Relaxed structures from a DFT study of these cases:
- a 2-atom Ru cluster on monolayer 1T-HfS2
- a single Ru adatom on monolayer 1T-HfS2
- a 3-atom Ru cluster on monolayer 1T-HfS2
- a 4-atom Ru cluster on monolayer 1T-HfS2
- a 5-atom Ru cluster on monolayer 1T-HfS2
- a 6-atom Ru cluster on monolayer 1T-HfS2

They can include metastable forms and reference structures, such as a clean host or a free molecule. Learned potentials proposed many of the starting structures, and made any amorphous part.

A slab (Hf16Ru3S32, net moment 2 μB), relaxed in rev-vdW-DF2:
51
Lattice="14.5171 0 0 7.2586 12.5722 0 0 0 21.3752" pbc="T T F"
S 10.912 8.341 1.817
S 7.253 8.377 1.836
S 9.052 11.569 1.81
S 12.696 11.52 1.925
S 16.341 11.512 1.949
S 3.605 2.13 1.976
S 7.254 2.111 1.95
S 10.896 2.103 1.951
S 14.557 2.113 2
S 5.429 5.274 2.031
S 9.077 5.287 1.992
S 12.734 5.269 2.007
S 14.534 8.343 1.979
S 18.164 8.349 2.025
S 19.999 11.507 1.98
S 16.355 5.254 2.067
Hf 9.101 9.45 3.186
Hf 3.591 0.001 3.344
Hf 12.682 9.396 3.346
Hf 0.03 0.001 3.408
Hf 10.892 0.001 3.398
Hf 5.455 3.144 3.422
Hf 9.076 3.145 3.404
Hf 12.71 3.149 3.408
Hf 7.271 6.332 3.425
Hf 10.9 6.314 3.423
Hf 5.487 9.414 3.41
Hf 16.336 9.44 3.424
Hf 14.5 12.563 3.377
Hf 1.824 3.14 3.492
Hf 3.646 6.296 3.522
Hf 14.518 6.297 3.496
S 5.425 1.022 4.832
S 9.065 1.042 4.834
S 12.7 1.06 4.848
S 14.486 10.475 4.833
S 1.833 1.06 4.942
S 3.659 4.178 4.929
S 7.258 4.17 4.86
S 10.9 4.176 4.855
S 14.504 4.182 4.915
S 12.722 7.348 4.95
S 16.337 7.367 4.931
S 18.134 10.487 4.855
S 11.045 10.566 4.924
S 5.497 7.368 4.979
S 6.824 10.703 5.241
S 9.054 6.818 5.28
Ru 10.652 8.395 5.321
Ru 7.555 8.541 5.287
Ru 8.977 11.321 5.322

A slab (Hf16Ru3S32, net moment 2 μB), relaxed in PBEsol:
51
Lattice="14.3895 0 0 7.1948 12.4617 0 0 0 21.1873" pbc="T T F"
S 10.797 2.093 1.941
S 7.21 8.303 1.94
S 14.374 8.297 1.943
S 17.986 8.295 1.914
S 16.177 11.429 1.912
S 19.797 11.429 1.918
S 3.592 2.077 2.048
S 7.182 2.111 1.95
S 14.407 2.107 1.97
S 5.418 5.169 1.951
S 9.001 5.197 1.963
S 12.589 5.193 1.97
S 16.169 5.156 1.968
S 10.791 8.303 1.968
S 9.024 11.42 1.963
S 12.549 11.422 1.961
Hf 7.191 0.002 3.331
Hf 3.598 6.227 3.339
Hf 0.006 0.002 3.352
Hf 10.793 0.005 3.367
Hf 8.998 3.111 3.395
Hf 12.592 3.109 3.406
Hf 7.193 6.238 3.395
Hf 10.794 6.231 3.419
Hf 14.395 6.232 3.404
Hf 5.401 9.345 3.369
Hf 8.988 9.348 3.402
Hf 12.595 9.348 3.4
Hf 16.183 9.343 3.367
Hf 5.416 3.129 3.469
Hf 16.179 3.117 3.497
Hf 10.787 12.447 3.487
S 8.997 1.022 4.816
S 12.573 1.021 4.826
S 5.387 7.284 4.819
S 16.201 7.287 4.822
S 7.173 10.378 4.825
S 14.408 10.391 4.818
S 17.984 10.384 4.803
S 1.689 0.97 4.913
S 5.493 0.994 4.897
S 10.788 4.146 4.855
S 7.217 4.167 4.877
S 14.367 4.167 4.891
S 3.612 4.269 4.903
S 8.986 7.271 4.854
S 12.597 7.275 4.856
S 10.792 10.36 4.885
Ru 3.585 2.079 5.585
Ru 3.37 2.053 7.798
Ru 2.038 1.919 9.333

A slab (Hf16Ru3S32, net moment 2 μB), relaxed in rev-vdW-DF2:
51
Lattice="14.5171 0 0 7.2586 12.5722 0 0 0 21.3752" pbc="T T F"
S 18.145 8.373 1.939
S 16.325 11.527 1.937
S 19.967 11.528 1.942
S 7.248 2.13 1.974
S 10.893 2.112 1.97
S 14.532 2.127 1.995
S 5.467 5.216 1.974
S 9.082 5.243 1.992
S 12.7 5.239 2.001
S 16.31 5.203 1.993
S 7.274 8.377 1.967
S 10.887 8.376 1.997
S 14.502 8.37 1.972
S 9.105 11.518 1.987
S 12.661 11.521 1.985
S 3.624 2.095 2.072
Hf 0.003 0.001 3.369
Hf 7.258 0.001 3.352
Hf 10.889 0.006 3.401
Hf 9.078 3.139 3.426
Hf 12.704 3.137 3.44
Hf 3.63 6.285 3.358
Hf 7.257 6.293 3.426
Hf 14.523 6.287 3.439
Hf 5.45 9.427 3.402
Hf 9.068 9.431 3.435
Hf 12.707 9.431 3.433
Hf 16.325 9.425 3.401
Hf 16.324 3.143 3.529
Hf 5.464 3.156 3.499
Hf 10.889 6.286 3.453
Hf 10.882 12.559 3.517
S 9.075 1.03 4.85
S 18.144 10.476 4.839
S 1.699 0.975 4.94
S 5.544 1.002 4.926
S 12.688 1.028 4.86
S 7.278 4.202 4.912
S 10.883 4.182 4.892
S 14.499 4.201 4.929
S 3.645 4.311 4.933
S 5.434 7.347 4.852
S 9.064 7.336 4.891
S 12.709 7.34 4.894
S 16.347 7.35 4.856
S 7.237 10.473 4.859
S 10.888 10.456 4.922
S 14.535 10.486 4.852
Ru 3.615 2.098 5.629
Ru 3.357 2.072 7.852
Ru 1.954 1.934 9.345

A slab (Hf16Ru4S32, net moment 4 μB), relaxed in r2SCAN+rVV10:
52
Lattice="14.534 0 0 7.267 12.5868 0 0 0 21.4" pbc="T T F"
S 7.257 2.047 1.948
S 10.91 2.047 1.947
S 9.083 5.244 1.866
S 5.402 5.262 1.948
S 12.767 5.261 1.947
S 7.228 8.425 1.947
S 10.94 8.426 1.947
S 3.618 2.089 1.975
S 14.55 2.089 1.974
S 16.351 5.274 2.027
S 12.743 11.523 2.027
S 19.958 11.523 2.027
S 9.084 11.556 1.974
S 14.604 8.431 2.08
S 18.097 8.431 2.077
S 16.35 11.457 2.077
Hf 9.084 3.155 3.313
Hf 7.274 6.29 3.313
Hf 10.89 6.288 3.309
Hf 3.637 -0.001 3.427
Hf 7.287 0.001 3.444
Hf 10.881 -0.001 3.445
Hf 5.452 3.148 3.378
Hf 12.716 3.146 3.376
Hf 16.352 3.151 3.427
Hf 3.644 6.31 3.444
Hf 14.524 6.307 3.444
Hf 5.439 9.423 3.445
Hf 9.082 9.439 3.376
Hf 12.724 9.425 3.444
Hf 21.797 12.584 3.425
Hf 16.351 9.44 3.728
S 7.286 4.206 4.769
S 10.883 4.208 4.768
S 9.086 7.321 4.768
S 1.817 1.049 4.862
S 5.444 1.084 4.856
S 12.724 1.084 4.855
S 9.084 1.225 4.897
S 3.66 4.173 4.856
S 14.507 4.172 4.856
S 5.603 7.254 4.897
S 12.565 7.255 4.895
S 7.301 10.478 4.855
S 10.867 10.478 4.856
S 16.352 7.057 5.156
S 14.288 10.633 5.156
S 18.415 10.632 5.156
Ru 14.498 8.37 5.549
Ru 18.205 8.371 5.548
Ru 16.352 11.581 5.548
Ru 16.349 9.439 6.637

A slab (Hf16Ru4S32, net moment 4 μB), relaxed in r2SCAN+rVV10:
52
Lattice="14.534 0 0 7.267 12.5868 0 0 0 21.4" pbc="T T F"
S 7.24 2.065 1.936
S 10.922 2.103 1.925
S 5.409 5.238 1.936
S 9.044 5.222 1.895
S 7.282 8.407 1.925
S 20.023 11.56 1.947
S 3.623 2.091 1.982
S 14.55 2.132 2.01
S 14.534 8.391 2.048
S 18.173 8.411 1.953
S 9.121 11.534 2.01
S 16.37 11.533 1.953
S 12.774 5.311 2.118
S 16.275 5.296 2.092
S 10.987 8.407 2.118
S 12.724 11.446 2.092
Hf 9.057 3.108 3.349
Hf 10.788 6.229 3.339
Hf 7.22 6.29 3.349
Hf 0.015 0.009 3.431
Hf 3.668 0.02 3.428
Hf 5.456 3.15 3.406
Hf 12.68 3.142 3.393
Hf 1.852 3.166 3.428
Hf 18.161 6.329 3.393
Hf 9.061 9.41 3.393
Hf 19.983 9.453 3.366
Hf 14.562 12.563 3.394
Hf 18.178 12.579 3.366
Hf 16.372 9.452 3.46
Hf 14.549 6.425 3.646
Hf 12.838 9.387 3.645
S 12.71 1.044 4.838
S 9.118 1.074 4.816
S 10.838 4.134 4.816
S 7.272 4.198 4.803
S 8.999 7.319 4.816
S 5.49 7.359 4.816
S 7.26 10.485 4.838
S 18.227 10.523 4.848
S 1.829 1.056 4.866
S 5.469 1.074 4.853
S 3.664 4.199 4.853
S 14.534 4.071 4.973
S 16.582 7.38 4.967
S 10.793 10.551 4.973
S 14.682 10.671 4.967
S 12.267 7.083 5.213
Ru 14.656 8.461 5.578
Ru 13.848 5.958 6.219
Ru 12.084 9.014 6.219
Ru 13.431 7.754 7.703

A slab (Hf16Ru4S32, net moment 2 μB), relaxed in r2SCAN+rVV10:
52
Lattice="14.534 0 0 7.267 12.5868 0 0 0 21.4" pbc="T T F"
S 18.021 8.389 1.579
S 19.966 11.69 1.639
S 7.404 8.217 1.787
S 3.633 2.105 1.88
S 7.318 2.107 1.947
S 16.184 5.254 1.924
S 9.011 11.482 1.919
S 12.73 11.504 1.919
S 16.401 11.515 1.929
S 14.404 2.116 2.01
S 5.516 5.334 2.008
S 10.921 2.143 2.081
S 10.881 8.309 2.09
S 14.537 8.341 2.054
S 12.642 5.245 2.18
S 9.06 5.308 2.222
Hf 5.466 9.434 2.762
Hf 18.079 6.363 3.083
Hf 5.484 3.124 3.34
Hf 16.313 3.1 3.291
Hf 16.442 9.445 3.338
Hf 18.221 12.524 3.34
Hf 21.736 12.512 3.331
Hf 10.89 12.575 3.32
Hf 9.006 9.441 3.377
Hf 12.711 9.456 3.424
Hf 14.549 12.569 3.376
Hf 9.075 3.14 3.508
Hf 14.476 6.287 3.52
Hf 12.696 3.118 3.592
Hf 10.84 6.318 3.647
Hf 7.177 6.379 3.64
S 1.823 1.062 4.727
S 5.433 1.029 4.765
S 9.083 0.99 4.828
S 3.579 4.085 4.751
S 10.904 10.535 4.794
S 14.552 10.49 4.794
S 12.713 0.918 4.941
S 7.203 4.09 4.882
S 14.596 4.178 4.908
S 16.489 7.422 4.922
S 10.872 4.165 5.023
S 12.743 7.394 4.975
Ru 18.733 8.717 4.965
Ru 20 11.043 5.013
S 9.018 7.514 5.055
Ru 6.803 8.842 5.075
S 17.721 10.737 5.296
S 7.765 10.902 5.349
Ru 3.913 6.216 5.608
S 6.007 6.898 5.915

A slab (Hf16Ru4S32, net moment 3 μB), relaxed in PBEsol:
52
Lattice="14.3895 0 0 7.1948 12.4617 0 0 0 21.1873" pbc="T T F"
S 8.994 5.192 1.834
S 7.186 2.037 1.907
S 10.8 2.037 1.907
S 3.584 2.07 1.937
S 14.402 2.07 1.937
S 5.357 5.205 1.907
S 12.63 5.205 1.908
S 7.164 8.335 1.907
S 10.823 8.335 1.908
S 8.993 11.438 1.937
S 16.188 5.218 1.979
S 14.459 8.348 2.017
S 17.917 8.348 2.017
S 16.188 11.342 2.017
S 12.613 11.41 1.979
S 19.764 11.41 1.979
Hf 5.401 3.119 3.349
Hf 8.993 3.133 3.301
Hf 12.585 3.119 3.35
Hf 7.21 6.222 3.301
Hf 10.777 6.222 3.301
Hf 8.994 9.34 3.35
Hf 7.212 0.011 3.398
Hf 10.775 0.011 3.398
Hf 16.188 3.12 3.393
Hf 3.616 6.241 3.398
Hf 14.371 6.241 3.399
Hf 5.397 9.325 3.398
Hf 12.59 9.326 3.399
Hf 10.796 12.459 3.393
Hf 21.58 12.459 3.393
Hf 16.188 9.346 3.63
S 1.799 1.038 4.839
S 5.396 1.065 4.834
S 12.591 1.065 4.834
S 3.62 4.14 4.833
S 14.367 4.14 4.834
S 7.207 4.161 4.768
S 10.78 4.161 4.768
S 8.993 7.255 4.768
S 7.218 10.372 4.834
S 10.769 10.372 4.834
S 8.994 1.211 4.872
S 5.546 7.183 4.872
S 12.441 7.183 4.872
S 16.188 7.011 5.115
S 14.166 10.514 5.116
S 18.21 10.514 5.115
Ru 14.353 8.287 5.51
Ru 18.023 8.287 5.509
Ru 16.188 11.465 5.509
Ru 16.188 9.346 6.619

A slab (Hf16Ru4S32, net moment 4 μB), relaxed in rev-vdW-DF2:
52
Lattice="14.5171 0 0 7.2586 12.5722 0 0 0 21.3752" pbc="T T F"
S 9.073 5.238 1.843
S 7.248 2.047 1.929
S 10.898 2.047 1.929
S 5.397 5.253 1.929
S 12.75 5.253 1.929
S 7.222 8.415 1.929
S 10.925 8.415 1.928
S 3.614 2.086 1.961
S 14.533 2.086 1.961
S 16.332 5.266 2.008
S 9.073 11.543 1.961
S 12.726 11.511 2.008
S 19.937 11.511 2.008
S 14.59 8.424 2.065
S 18.073 8.424 2.064
S 16.332 11.44 2.064
Hf 9.073 3.156 3.309
Hf 7.27 6.28 3.309
Hf 10.875 6.279 3.307
Hf 7.276 0.005 3.434
Hf 10.87 0.004 3.435
Hf 5.446 3.144 3.376
Hf 12.7 3.143 3.375
Hf 16.332 3.146 3.426
Hf 3.643 6.299 3.434
Hf 14.504 6.297 3.433
Hf 5.439 9.412 3.435
Hf 9.072 9.427 3.375
Hf 12.706 9.412 3.433
Hf 10.891 12.571 3.426
Hf 21.773 12.57 3.426
Hf 16.332 9.429 3.72
S 7.277 4.201 4.781
S 10.87 4.202 4.781
S 9.074 7.313 4.781
S 1.815 1.048 4.876
S 5.439 1.081 4.867
S 12.707 1.081 4.867
S 9.073 1.229 4.904
S 3.656 4.17 4.867
S 14.49 4.17 4.866
S 5.601 7.243 4.904
S 12.546 7.243 4.903
S 7.29 10.464 4.867
S 10.857 10.464 4.866
S 16.332 7.034 5.164
S 14.258 10.627 5.164
S 18.406 10.627 5.164
Ru 14.482 8.361 5.569
Ru 18.182 8.361 5.569
Ru 16.332 11.565 5.568
Ru 16.33 9.428 6.657

A slab (Hf16Ru4S32, net moment 4 μB), relaxed in PBEsol:
52
Lattice="14.3895 0 0 7.1948 12.4617 0 0 0 21.1873" pbc="T T F"
S 7.172 2.042 1.9
S 3.592 2.074 1.936
S 10.81 2.078 1.891
S 5.354 5.19 1.9
S 8.95 5.167 1.855
S 7.204 8.323 1.891
S 17.993 8.326 1.92
S 16.206 11.419 1.92
S 19.821 11.444 1.914
S 14.405 2.11 1.967
S 16.125 5.239 2.033
S 14.392 8.309 1.994
S 12.6 11.345 2.033
S 9.029 11.42 1.967
S 12.648 5.256 2.059
S 10.876 8.326 2.059
Hf 8.963 3.074 3.324
Hf 7.144 6.225 3.324
Hf 10.676 6.164 3.301
Hf 19.781 9.358 3.344
Hf 17.994 12.451 3.344
Hf 0.013 0.008 3.401
Hf 3.631 0.024 3.39
Hf 1.836 3.132 3.39
Hf 5.403 3.12 3.373
Hf 12.552 3.109 3.357
Hf 17.978 6.267 3.379
Hf 8.969 9.316 3.357
Hf 16.208 9.358 3.429
Hf 14.416 12.436 3.379
Hf 14.412 6.339 3.567
Hf 12.696 9.312 3.567
S 1.812 1.046 4.839
S 12.586 1.038 4.817
S 5.411 1.064 4.831
S 9.031 1.065 4.806
S 10.739 4.104 4.79
S 3.627 4.154 4.831
S 7.2 4.157 4.788
S 8.924 7.249 4.79
S 5.438 7.288 4.806
S 7.192 10.381 4.817
S 18.04 10.416 4.834
S 14.398 4.028 4.944
S 16.399 7.298 4.94
S 10.688 10.455 4.944
S 14.519 10.553 4.939
S 12.169 7.026 5.165
Ru 14.49 8.366 5.55
Ru 13.739 5.898 6.17
Ru 11.977 8.949 6.17
Ru 13.245 7.647 7.663

A slab (Hf16Ru4S32, net moment 4 μB), relaxed in rev-vdW-DF2:
52
Lattice="14.5171 0 0 7.2586 12.5722 0 0 0 21.3752" pbc="T T F"
S 7.233 2.064 1.919
S 10.908 2.097 1.912
S 5.404 5.232 1.919
S 9.029 5.213 1.874
S 7.27 8.398 1.912
S 18.152 8.403 1.942
S 16.353 11.519 1.942
S 20 11.547 1.939
S 3.622 2.091 1.963
S 14.532 2.127 1.995
S 14.52 8.383 2.03
S 9.108 11.522 1.995
S 12.762 5.306 2.097
S 16.261 5.288 2.064
S 10.976 8.399 2.097
S 12.71 11.438 2.064
Hf 9.043 3.098 3.349
Hf 10.764 6.215 3.322
Hf 7.205 6.282 3.349
Hf 0.015 0.009 3.437
Hf 3.664 0.023 3.42
Hf 5.449 3.146 3.406
Hf 12.663 3.138 3.386
Hf 1.852 3.162 3.42
Hf 18.14 6.321 3.391
Hf 9.049 9.398 3.386
Hf 19.957 9.443 3.37
Hf 14.544 12.549 3.391
Hf 18.156 12.562 3.37
Hf 16.35 9.44 3.463
Hf 14.539 6.406 3.625
Hf 12.818 9.388 3.625
S 9.108 1.074 4.832
S 10.828 4.136 4.822
S 7.264 4.194 4.816
S 8.995 7.31 4.822
S 5.484 7.351 4.832
S 12.696 1.048 4.852
S 1.83 1.057 4.875
S 5.462 1.072 4.862
S 3.659 4.194 4.862
S 7.255 10.471 4.852
S 18.204 10.51 4.866
S 14.523 4.065 4.979
S 16.562 7.363 4.977
S 10.782 10.545 4.979
S 14.658 10.661 4.977
S 12.255 7.076 5.213
Ru 14.627 8.445 5.595
Ru 13.855 5.958 6.233
Ru 12.087 9.02 6.233
Ru 13.391 7.731 7.737

A slab (Hf16Ru5S32), relaxed in r2SCAN+rVV10:
53
Lattice="14.534 0 0 7.267 12.5868 0 0 0 21.4" pbc="T T F"
S 16.408 11.529 1.833
S 19.927 11.528 1.834
S 3.634 2.132 1.919
S 5.484 5.387 1.875
S 16.318 5.39 1.874
S 18.167 8.423 1.888
S 9.021 11.436 1.914
S 12.779 11.434 1.911
S 7.33 2.144 1.983
S 14.473 2.14 1.985
S 7.292 8.348 2.034
S 14.509 8.348 2.034
S 10.9 2.225 2.06
S 10.901 8.346 2.144
S 9.06 5.267 2.211
S 12.741 5.267 2.21
Hf 10.901 12.521 3.129
Hf 5.479 3.287 3.205
Hf 16.323 3.289 3.201
Hf 10.9 0.008 3.347
Hf 19.96 9.45 3.337
Hf 16.374 9.451 3.337
Hf 14.633 12.534 3.256
Hf 21.702 12.53 3.261
Hf 18.168 6.374 3.378
Hf 9.045 9.415 3.5
Hf 12.757 9.417 3.501
Hf 9.09 3.147 3.562
Hf 12.713 3.146 3.559
Hf 7.162 6.313 3.572
Hf 10.901 6.294 3.635
Hf 14.638 6.313 3.572
S 9.09 0.983 4.826
S 12.71 0.984 4.826
S 3.632 4.167 4.827
S 7.212 10.521 4.813
S 14.588 10.524 4.812
S 18.167 10.568 4.784
S 5.381 7.594 4.926
S 16.42 7.594 4.926
S 10.9 10.567 4.906
S 1.519 0.711 4.988
S 5.742 0.717 4.975
S 10.902 4.162 5.035
S 9.023 7.366 5.004
S 12.779 7.366 5.004
S 7.175 4.004 5.137
S 14.625 4.006 5.134
Ru 5.315 5.368 5.434
Ru 16.485 5.369 5.434
Ru 3.633 0.365 5.588
Ru 2.241 2.691 5.672
Ru 5.023 2.692 5.675

A slab (Hf16Ru5S32, net moment 2 μB), relaxed in r2SCAN+rVV10:
53
Lattice="14.534 0 0 7.267 12.5868 0 0 0 21.4" pbc="T T F"
S 14.418 2.03 1.898
S 16.385 11.556 1.901
S 3.694 2.09 2.044
S 7.287 2.138 1.987
S 10.859 2.108 1.973
S 5.484 5.263 1.983
S 9.079 5.273 2.039
S 12.722 5.268 2.034
S 16.375 5.301 2.043
S 7.29 8.374 2.042
S 10.894 8.389 2.028
S 14.522 8.369 1.979
S 18.215 8.389 1.989
S 9.108 11.532 2.039
S 12.69 11.54 1.982
S 19.974 11.496 1.976
Hf 16.237 3.081 3.178
Hf 16.359 9.473 3.326
Hf 14.568 12.576 3.324
Hf 12.648 3.132 3.394
Hf 9.072 3.171 3.449
Hf 12.729 9.447 3.442
Hf 21.753 12.535 3.398
Hf 18.161 12.583 3.422
Hf 5.526 3.193 3.455
Hf 3.712 6.335 3.455
Hf 7.239 6.277 3.534
Hf 10.882 6.301 3.471
Hf 14.527 6.301 3.47
Hf 5.466 9.417 3.454
Hf 9.081 9.421 3.474
Hf 10.904 12.579 3.475
S 9.086 1.021 4.838
S 12.71 1.047 4.85
S 14.568 10.508 4.806
S 18.143 10.505 4.839
S 5.58 0.891 4.906
S 1.742 0.992 4.895
S 3.548 4.146 4.862
S 10.911 4.189 4.887
S 14.444 4.162 4.891
S 9.094 7.347 4.945
S 12.721 7.361 4.9
S 16.276 7.53 4.904
S 7.267 10.502 4.89
S 10.92 10.483 4.903
S 7.392 4.175 5.004
S 5.494 7.458 5.007
Ru 5.358 5.187 5.568
Ru 1.869 3.183 5.739
Ru 4.564 2.635 6.017
Ru 17.29 5.786 6.018
Ru 3.798 4.289 7.635

A slab (Hf16Ru5S32, net moment 2 μB), relaxed in r2SCAN+rVV10:
53
Lattice="14.534 0 0 7.267 12.5868 0 0 0 21.4" pbc="T T F"
S 9.053 11.511 1.387
S 12.927 11.454 1.499
S 11.038 8.227 1.626
S 6.969 8.319 1.845
S 3.649 2.294 1.926
S 9.067 5.237 1.934
S 14.648 8.323 1.941
S 10.983 2.092 2.015
S 7.198 2.158 1.996
S 12.788 5.197 2.01
S 16.386 11.476 1.963
S 5.348 5.204 2.12
S 20.007 11.354 2.085
S 14.686 2.125 2.167
S 16.401 5.14 2.244
S 18.218 8.366 2.241
Hf 9.016 9.336 2.63
Hf 10.99 12.545 2.668
Hf 12.766 9.463 3.077
Hf 7.411 12.452 3.141
Hf 7.249 0.019 3.257
Hf 10.928 6.329 3.32
Hf 9.112 3.166 3.389
Hf 7.211 6.243 3.362
Hf 18.154 12.559 3.402
Hf 12.766 3.152 3.521
Hf 14.558 6.262 3.497
Hf 16.373 9.418 3.48
Hf 5.435 3.059 3.603
Hf 18.151 6.269 3.623
Hf 1.94 2.985 3.78
Hf 5.557 9.454 3.796
S 10.818 10.338 4.512
S 9.052 7.602 4.597
S 12.647 7.481 4.726
S 9.083 1.032 4.771
S 10.888 4.269 4.824
S 14.319 10.569 4.787
S 12.707 0.995 4.869
S 7.389 4.274 4.868
S 18.04 10.553 4.947
Ru 12.361 12.146 4.879
Ru 9.712 12.355 4.923
S 14.466 4.262 4.993
S 5.534 7.227 4.995
S 16.282 7.392 4.989
Ru 8.507 10.054 5.011
S 3.713 4.222 5.171
S 6.093 1.486 5.506
Ru 3.834 1.778 5.476
Ru 7.28 12.254 5.639
S 1.463 1.624 5.879
S 6.478 10.154 6.002

A slab (Hf16Ru5S32), relaxed in PBEsol:
53
Lattice="14.3895 0 0 7.1948 12.4617 0 0 0 21.1873" pbc="T T F"
S 5.426 5.332 1.85
S 16.158 5.332 1.85
S 8.93 11.307 1.835
S 12.655 11.308 1.836
S 16.265 11.406 1.775
S 19.708 11.406 1.774
S 3.598 2.137 1.887
S 7.275 2.144 1.938
S 14.309 2.145 1.937
S 17.987 8.338 1.851
S 10.792 2.215 2.041
S 7.212 8.261 1.987
S 14.372 8.26 1.988
S 10.792 8.247 2.098
S 8.973 5.209 2.188
S 12.611 5.209 2.188
Hf 10.792 12.393 3.058
Hf 5.436 3.246 3.194
Hf 16.149 3.246 3.194
Hf 14.492 12.407 3.175
Hf 21.482 12.407 3.173
Hf 10.792 0.007 3.317
Hf 16.213 9.36 3.315
Hf 19.761 9.361 3.315
Hf 17.987 6.318 3.353
Hf 8.954 9.322 3.45
Hf 7.101 6.254 3.531
Hf 14.483 6.254 3.532
Hf 12.63 9.322 3.45
Hf 9.001 3.107 3.561
Hf 12.583 3.107 3.56
Hf 10.792 6.233 3.622
S 8.977 0.951 4.8
S 12.608 0.951 4.799
S 3.597 4.128 4.842
S 7.153 10.438 4.77
S 14.431 10.437 4.771
S 17.987 10.472 4.773
S 1.52 0.722 4.886
S 5.675 0.721 4.889
S 5.328 7.526 4.904
S 16.257 7.527 4.904
S 10.792 10.484 4.854
S 10.792 4.122 5.036
S 8.928 7.307 4.979
S 12.656 7.307 4.979
S 7.097 3.925 5.165
S 14.487 3.925 5.165
Ru 5.296 5.325 5.417
Ru 16.289 5.325 5.417
Ru 3.597 0.352 5.541
Ru 2.188 2.665 5.676
Ru 5.006 2.665 5.676

A slab (Hf16Ru5S32), relaxed in rev-vdW-DF2:
53
Lattice="14.5171 0 0 7.2586 12.5722 0 0 0 21.3752" pbc="T T F"
S 16.396 11.513 1.802
S 19.897 11.514 1.801
S 3.628 2.146 1.92
S 5.47 5.387 1.876
S 16.305 5.383 1.878
S 18.146 8.409 1.869
S 9.008 11.423 1.885
S 12.768 11.422 1.885
S 7.32 2.143 1.968
S 14.454 2.145 1.967
S 10.888 2.225 2.043
S 7.282 8.336 2.01
S 14.493 8.335 2.01
S 10.888 8.334 2.119
S 9.049 5.26 2.192
S 12.725 5.261 2.192
Hf 10.888 12.503 3.108
Hf 5.482 3.284 3.213
Hf 16.292 3.281 3.217
Hf 14.627 12.512 3.236
Hf 21.666 12.514 3.236
Hf 10.888 0.005 3.342
Hf 16.356 9.439 3.328
Hf 19.937 9.44 3.327
Hf 18.146 6.379 3.394
Hf 9.033 9.403 3.485
Hf 12.744 9.402 3.485
Hf 9.083 3.141 3.559
Hf 12.693 3.141 3.56
Hf 7.163 6.306 3.569
Hf 10.888 6.287 3.628
Hf 14.613 6.306 3.569
S 9.076 0.975 4.831
S 12.7 0.975 4.832
S 7.206 10.514 4.812
S 14.57 10.512 4.812
S 18.146 10.56 4.792
S 3.629 4.179 4.866
S 5.376 7.6 4.941
S 16.399 7.6 4.941
S 10.888 10.557 4.901
S 1.508 0.706 4.992
S 5.754 0.699 4.999
S 10.887 4.159 5.045
S 9.014 7.363 5.008
S 12.762 7.362 5.009
S 7.184 3.981 5.167
S 14.59 3.981 5.167
Ru 5.346 5.373 5.461
Ru 16.429 5.373 5.462
Ru 3.63 0.355 5.593
Ru 2.223 2.687 5.702
Ru 5.04 2.685 5.696

A slab (Hf16Ru5S32), relaxed in PBEsol:
53
Lattice="14.3895 0 0 7.1948 12.4617 0 0 0 21.1873" pbc="T T F"
S 14.29 2.019 1.789
S 16.206 11.434 1.764
S 7.213 2.132 1.9
S 10.726 2.118 1.859
S 5.416 5.204 1.946
S 18.044 8.296 1.901
S 19.789 11.345 1.859
S 3.64 2.023 2.003
S 9.006 5.251 2.019
S 16.163 5.256 2.003
S 14.333 8.23 1.998
S 7.252 8.29 2.019
S 12.495 11.414 1.998
S 12.645 5.277 2.073
S 10.803 8.315 2.063
S 9.094 11.428 2.074
Hf 16.068 3.046 3.09
Hf 16.181 9.388 3.22
Hf 14.422 12.435 3.22
Hf 12.5 3.103 3.291
Hf 21.528 12.39 3.292
Hf 17.977 12.456 3.285
Hf 5.468 3.129 3.386
Hf 8.98 3.135 3.399
Hf 3.645 6.286 3.386
Hf 5.406 9.325 3.399
Hf 7.173 6.218 3.511
Hf 10.796 6.236 3.491
Hf 8.999 9.347 3.491
Hf 12.62 9.364 3.474
Hf 3.644 0.058 3.648
Hf 14.463 6.243 3.646
S 9.03 0.995 4.746
S 12.555 1.018 4.73
S 17.967 10.438 4.746
S 3.449 4.069 4.789
S 14.478 10.436 4.774
S 5.667 0.889 4.886
S 1.582 1.021 4.875
S 14.266 3.975 4.874
S 10.801 4.107 4.857
S 16.194 7.579 4.886
S 7.158 10.416 4.857
S 7.275 4.115 4.96
S 8.984 7.264 4.956
S 12.608 7.287 4.976
S 5.403 7.357 4.96
S 10.816 10.391 4.976
Ru 5.236 5.099 5.513
Ru 1.803 3.118 5.85
Ru 4.434 2.493 5.876
Ru 16.969 5.71 5.877
Ru 3.37 4.022 7.446

A slab (Hf16Ru5S32, net moment 2 μB), relaxed in rev-vdW-DF2:
53
Lattice="14.5171 0 0 7.2586 12.5722 0 0 0 21.3752" pbc="T T F"
S 14.404 2.03 1.846
S 16.368 11.545 1.834
S 7.276 2.144 1.947
S 10.835 2.12 1.919
S 18.198 8.373 1.948
S 19.956 11.466 1.92
S 3.676 2.072 2.039
S 5.462 5.249 2
S 9.079 5.283 2.03
S 16.335 5.29 2.039
S 14.484 8.335 1.984
S 7.3 8.364 2.031
S 10.889 8.383 2.041
S 12.645 11.52 1.984
S 12.732 5.295 2.054
S 9.138 11.522 2.055
Hf 16.196 3.065 3.16
Hf 16.329 9.469 3.278
Hf 14.55 12.55 3.278
Hf 12.619 3.13 3.357
Hf 5.522 3.156 3.448
Hf 9.068 3.159 3.433
Hf 3.68 6.347 3.449
Hf 5.455 9.416 3.434
Hf 21.723 12.507 3.357
Hf 18.134 12.565 3.379
Hf 7.247 6.279 3.524
Hf 10.887 6.296 3.491
Hf 9.081 9.424 3.492
Hf 12.724 9.442 3.455
Hf 3.652 0.022 3.573
Hf 14.546 6.295 3.571
S 9.092 1.015 4.819
S 12.69 1.04 4.812
S 14.575 10.51 4.806
S 18.127 10.51 4.819
S 5.653 0.886 4.917
S 1.679 0.991 4.912
S 3.494 4.113 4.851
S 14.4 4.102 4.911
S 10.894 4.166 4.893
S 16.295 7.595 4.916
S 7.24 10.494 4.894
S 7.365 4.171 5.003
S 9.076 7.335 4.968
S 5.48 7.436 5.004
S 12.71 7.358 4.957
S 10.913 10.472 4.958
Ru 5.297 5.153 5.585
Ru 1.82 3.147 5.817
Ru 4.515 2.563 5.985
Ru 17.181 5.772 5.986
Ru 3.602 4.175 7.571
